Relaxed surfaces of NaHf2N3 (P-3m1)

Miller indices refer to the conventional cell with roughly a = 3.2 Å, c = 8.0 Å. A slab's termination, or an adsorbate's site, needn't be the most stable one. Unless it was free, the lattice is the bulk crystal's, which may come from another functional.

A (10-12) slab (10 Hf, 15 N and 5 Na atoms), relaxed in r2SCAN:
30
Lattice="3.2381 0 0 0 10.0303 0 0 0 24.7238" pbc="T T F"
Na 0 6.833 7.492
N 1.619 4.857 7.56
N 1.619 1.818 7.813
Hf 0 3.656 7.783
Hf 0 0.289 7.908
N 1.619 8.927 7.931
N 0 3.392 9.866
N 0 0.312 10.002
Na 1.619 5.36 10
Hf 1.619 8.583 9.983
Hf 1.619 2.087 10.073
N 0 7.299 10.263
N 1.619 1.756 12.145
Hf 0 7.085 12.349
Hf 0 0.431 12.375
Na 0 3.758 12.362
N 1.619 8.773 12.362
N 1.619 5.76 12.578
N 0 0.217 14.461
Na 1.619 2.156 14.723
Hf 1.619 5.429 14.651
N 0 7.204 14.722
Hf 1.619 8.963 14.741
N 0 4.124 14.857
Hf 0 7.227 16.815
N 1.619 8.619 16.793
Hf 0 3.86 16.94
N 1.619 5.698 16.91
Na 0 0.683 17.232
N 1.619 2.659 17.164

A (10-13) slab (24 Hf, 36 N and 12 Na atoms), relaxed in r2SCAN:
72
Lattice="6.4763 0 0 1.6191 11.8291 0 0 0 26.8283" pbc="T T F"
Na 6.477 0.412 7.367
N 1.59 2.008 8.114
N 4.887 2.008 8.113
Hf 3.239 3.318 8.357
Hf 6.476 3.387 8.398
N 1.628 4.875 8.589
N 4.848 4.876 8.587
Hf 3.238 6.642 8.931
Hf 6.477 6.655 8.934
N 1.62 7.884 8.943
N 4.856 7.874 8.96
Na 3.269 9.725 9.374
Na 6.445 9.73 9.375
Hf 1.632 1.198 10.029
Hf 4.845 1.197 10.03
N 1.62 11.704 9.999
N 4.857 11.706 10.067
N 3.238 2.921 10.408
N 6.476 2.948 10.435
Hf 1.62 4.654 10.86
Hf 4.856 4.654 10.861
N 3.237 5.978 10.918
N 6.477 5.978 10.919
Na 1.621 7.887 11.452
Na 4.856 7.88 11.461
Hf 1.622 11.093 12.043
N 3.235 9.756 12.067
N 6.479 9.758 12.071
Hf 4.855 11.095 12.064
N 1.613 0.919 12.396
N 4.864 0.921 12.388
Hf 3.237 2.561 12.768
Hf 6.478 2.561 12.761
N 1.622 3.912 12.814
N 4.854 3.911 12.814
Na 3.236 5.845 13.415
Na 6.478 5.847 13.414
N 1.616 7.78 14.015
N 4.861 7.78 14.015
Hf 3.237 9.131 14.067
Hf 6.478 9.131 14.061
N 1.625 10.773 14.433
N 4.851 10.771 14.44
Hf 1.617 0.599 14.785
Hf 4.86 0.597 14.764
N 3.235 1.934 14.758
N 6.479 1.936 14.761
Na 1.617 3.805 15.376
Na 4.859 3.812 15.368
N 3.237 5.713 15.91
N 6.477 5.714 15.91
Hf 1.618 7.038 15.968
Hf 4.858 7.038 15.967
N 3.238 8.744 16.393
N 6.476 8.77 16.42
Hf 1.606 10.494 16.799
Hf 4.87 10.495 16.798
N 3.238 11.817 16.829
N 6.477 11.815 16.762
Na 3.27 1.962 17.454
Na 6.445 1.967 17.454
N 1.618 3.808 17.885
N 4.858 3.817 17.868
Hf 3.238 5.037 17.895
Hf 6.477 5.05 17.897
N 1.61 6.816 18.24
N 4.866 6.816 18.241
Hf 3.238 8.305 18.431
Hf 6.476 8.374 18.472
N 1.649 9.684 18.715
N 4.827 9.684 18.715
Na 3.238 11.28 19.461

A (10-13) slab (12 Hf, 18 N and 6 Na atoms), relaxed in r2SCAN with the first 14 atoms held:
36
Lattice="3.2381 0 0 1.6191 11.8291 0 0 0 26.23" pbc="T T F"
Na 3.238 5.846 10.845
N 1.619 7.751 11.443
Hf 3.238 9.098 11.476
N 1.619 10.763 11.83
Hf 1.619 0.599 12.185
N 3.238 1.946 12.218
Na 1.619 3.851 12.816
N 3.238 5.757 13.414
Hf 1.619 7.104 13.447
N 3.238 8.769 13.802
Hf 1.619 10.433 14.156
N 3.238 11.78 14.189
Na 3.238 1.857 14.787
N 1.619 3.763 15.386
N 3.238 0.054 7.576
Hf 1.619 1.327 7.776
N 3.238 2.901 8.019
Hf 1.619 4.655 8.33
N 3.238 5.886 8.355
Na 1.619 7.802 8.6
Hf 1.619 11.03 9.423
N 3.238 9.714 9.506
N 1.619 0.94 9.866
Hf 3.238 2.665 10.235
N 1.619 3.992 10.332
Hf 3.238 5.068 15.375
N 1.619 6.762 15.829
Hf 3.238 8.494 16.132
N 1.619 9.802 16.231
Na 1.619 0.032 16.745
N 3.238 1.852 17.324
Hf 1.619 3.084 17.353
N 3.238 4.869 17.711
Hf 1.619 6.355 17.866
N 3.238 7.758 18.147
Na 1.619 9.386 18.744

A (10-11) slab (20 Hf, 30 N and 10 Na atoms), relaxed in r2SCAN:
60
Lattice="6.4763 0 0 1.6191 8.7758 0 0 0 28.2864" pbc="T T F"
Na 1.621 8.016 6.79
N 3.201 6.601 7.759
N 6.514 6.602 7.758
Hf 4.858 5.633 8.348
Hf 1.619 5.538 8.408
N 3.237 3.859 8.952
N 6.478 3.86 8.952
Hf 1.623 2.442 9.48
Hf 4.853 2.46 9.47
N 6.475 1.107 9.845
N 3.24 1.124 9.876
Na 3.255 7.963 9.858
Na 6.459 7.968 9.855
N 4.858 5.977 10.443
N 1.62 5.958 10.471
Hf 3.246 4.794 11.03
Hf 6.469 4.791 11.03
N 1.616 3.032 11.478
N 4.861 3.044 11.471
Hf 3.238 1.336 11.937
Hf 6.477 1.327 11.929
N 1.618 0.159 12.526
N 4.858 0.159 12.525
Na 1.619 7 12.796
Na 4.858 7.005 12.797
N 3.24 5.013 13.124
N 6.475 5.014 13.125
Hf 1.619 3.791 13.682
Hf 4.857 3.791 13.686
N 3.239 2.15 14.149
N 6.475 2.146 14.138
Hf 1.619 0.504 14.604
Hf 4.857 0.504 14.6
N 1.618 8.058 15.163
N 4.858 8.057 15.162
Na 3.238 6.071 15.491
Na 6.476 6.066 15.489
N 1.62 4.136 15.76
N 4.856 4.136 15.761
Hf 6.477 2.959 16.349
Hf 3.238 2.968 16.357
N 1.622 1.263 16.809
N 4.854 1.251 16.816
Hf 1.611 8.277 17.256
Hf 4.864 8.28 17.256
N 3.238 7.113 17.815
N 6.476 7.094 17.844
N 3.24 3.188 18.442
N 6.475 3.171 18.41
Na 1.602 5.108 18.429
Na 4.874 5.103 18.431
Hf 4.861 1.835 18.817
Hf 1.615 1.853 18.807
N 3.236 0.435 19.335
N 6.477 0.436 19.334
Hf 6.475 7.438 19.938
Hf 3.238 7.533 19.878
N 1.656 6.47 20.527
N 4.819 6.469 20.529
Na 3.237 5.055 21.496
